Relaxed structures from a DFT study of the gas-phase protolysis ZrF4 + N2H4 → Zr(NH2NH)F3 + HF

They can include metastable forms and fragments. Learned potentials proposed many of the starting structures.

A free molecule (3 F, 3 H, 2 N and 1 Zr atoms, singlet), relaxed in ωB97X-D3(BJ):
9
pbc="F F F"
Zr 0.242 0.239 1.099
F -0.574 -0.438 2.703
F 2.093 -0.286 1.127
F -0.025 2.144 1.069
N -0.781 -0.685 -0.38
H -1.449 -1.272 -0.856
N 0.106 0.058 -1.212
H 0.741 -0.514 -1.758
H -0.352 0.753 -1.793

The reactants' complex (4 F, 4 H, 2 N and 1 Zr atoms, singlet), relaxed in ωB97X-D3(BJ):
11
pbc="F F F"
Zr -0.872 -1.181 0.454
F -0.129 -0.193 1.939
F -2.328 -0.354 -0.492
F -1.803 -2.552 1.415
F 0.303 -2.222 -0.646
N 0.261 0.649 -0.707
H 0.509 0.285 -1.623
H -0.41 1.404 -0.845
N 1.464 1.078 -0.068
H 1.296 1.068 0.932
H 1.709 2.018 -0.358
